Relaxed crystal structures

YTi3O6 (Ia-3), relaxed in r2SCAN+U:
{"group": "Ia-3", "cell": {"a": 9.844}, "sites": [["Y", "8b", 0.25, 0.25, 0.25], ["Ti", "24d", 0.9713, 0, 0.25], ["O", "48e", 0.4058, 0.1436, 0.3781]]}

YTiO3 (Pnma), relaxed in r2SCAN+U:
{"group": "Pnma", "cell": {"a": 15.017, "b": 3.538, "c": 5.379}, "sites": [["Y", "4c", 0.1778, 0.75, 0.3744], ["Ti", "4c", 0.0807, 0.25, 0.9253], ["O", "4c", 0.1279, 0.25, 0.6088], ["O", "4c", 0.2022, 0.25, 0.1195], ["O", "4c", 0.9421, 0.25, 0.8988]]}

YTiO3 (P-1), relaxed in r2SCAN+U:
{"group": "P-1", "cell": {"a": 5.784, "b": 5.734, "c": 5.858, "alpha": 55.81, "beta": 56.29, "gamma": 57.5}, "sites": [["Y", "2i", 0.3628, 0.363, 0.3645], ["Ti", "2i", 0.1593, 0.1481, 0.1482], ["O", "2i", 0.5528, 0.9629, 0.2249], ["O", "2i", 0.2225, 0.5427, 0.9686], ["O", "2i", 0.9546, 0.2154, 0.5658]]}

YTiO3 (Cc), relaxed in r2SCAN+U:
{"group": "Cc", "cell": {"a": 10.591, "b": 6.118, "c": 11.812, "beta": 90.07}, "sites": [["Y", "4a", 0, 0.0039, 0], ["Y", "4a", 0.1623, 0.4937, 0.4977], ["Y", "4a", 0.3273, 0.0037, 0.0411], ["Ti", "4a", 0.1835, 0.191, 0.7667], ["Ti", "4a", 0.3307, 0.3877, 0.2657], ["Ti", "4a", 0.4684, 0.1932, 0.766], ["O", "4a", 0.0044, 0.0059, 0.7835], ["O", "4a", 0.0068, 0.3226, 0.1067], ["O", "4a", 0.152, 0.179, 0.5965], ["O", "4a", 0.1586, 0.4909, 0.2876], ["O", "4a", 0.1755, 0.1618, 0.9375], ["O", "4a", 0.3295, 0.0108, 0.2413], ["O", "4a", 0.3305, 0.3644, 0.1046], ["O", "4a", 0.3326, 0.3102, 0.4261], ["O", "4a", 0.4799, 0.1566, 0.9285]]}

YTiO3 (Pca21), relaxed in r2SCAN+U:
{"group": "Pca2_1", "cell": {"a": 6.078, "b": 7.072, "c": 11.752}, "sites": [["Y", "4a", 0.2563, 0.1282, 0.23], ["Y", "4a", 0.7588, 0.3706, 0.275], ["Ti", "4a", 0.9566, 0.1563, 0.0003], ["Ti", "4a", 0.3826, 0.4016, 0.0051], ["O", "4a", 0.2679, 0.1253, 0.0244], ["O", "4a", 0.7326, 0.3563, 0.984], ["O", "4a", 0.9095, 0.1439, 0.1644], ["O", "4a", 0.9319, 0.1087, 0.8379], ["O", "4a", 0.4284, 0.3963, 0.1694], ["O", "4a", 0.3922, 0.3627, 0.8416]]}

YTiO3 (P21), relaxed in r2SCAN+U:
{"group": "P2_1", "cell": {"a": 3.599, "b": 11.671, "c": 6.176, "beta": 90.89}, "sites": [["Y", "2a", 0.0035, 0.235, 0.009], ["Y", "2a", 0.5178, 0.2784, 0.5038], ["Ti", "2a", 0.0635, 0.0085, 0.6898], ["Ti", "2a", 0.5032, 0.0024, 0.1473], ["O", "2a", 0.9965, 0.0241, 0.0082], ["O", "2a", 0.4209, 0.9772, 0.4653], ["O", "2a", 0.0113, 0.173, 0.6521], ["O", "2a", -0.0188, 0.8436, 0.6908], ["O", "2a", 0.5108, 0.166, 0.1937], ["O", "2a", 0.5059, 0.8346, 0.1362]]}

YTiO3 (P1), relaxed in r2SCAN+U:
{"group": "P1", "cell": {"a": 3.615, "b": 6.185, "c": 6.198, "alpha": 110.29, "beta": 91.42, "gamma": 90.38}, "sites": [["Y", "1a", 0, 0.158, 0.48], ["Y", "1a", 0.4814, 0.637, 0.4153], ["Ti", "1a", 0.055, 0.6916, -0.0447], ["Ti", "1a", 0.4787, 0.1273, -0.0253], ["O", "1a", 0.9775, 0.0184, -0.0055], ["O", "1a", 0.357, 0.448, 0.0009], ["O", "1a", -0.0256, 0.7785, 0.2885], ["O", "1a", 0.4993, 0.251, 0.3156], ["O", "1a", -0.0041, 0.5584, 0.6284], ["O", "1a", 0.5004, 0.0326, 0.6458]]}

YTiO3 (P-1), relaxed in r2SCAN+U:
{"group": "P-1", "cell": {"a": 3.608, "b": 11.631, "c": 6.175, "alpha": 89.35, "beta": 90.68, "gamma": 89.51}, "sites": [["Y", "2i", 0.747, 0.4871, 0.7538], ["Y", "2i", 0.2406, 0.0276, 0.2512], ["Ti", "2i", 0.8173, 0.2521, 0.4483], ["Ti", "2i", 0.2532, 0.2464, 0.8933], ["O", "2i", 0.7456, 0.2699, 0.764], ["O", "2i", 0.1676, 0.2261, 0.2137], ["O", "2i", 0.7543, 0.4166, 0.4047], ["O", "2i", 0.7392, 0.0894, 0.4491], ["O", "2i", 0.2539, 0.4139, 0.931], ["O", "2i", 0.2612, 0.0789, 0.8873]]}
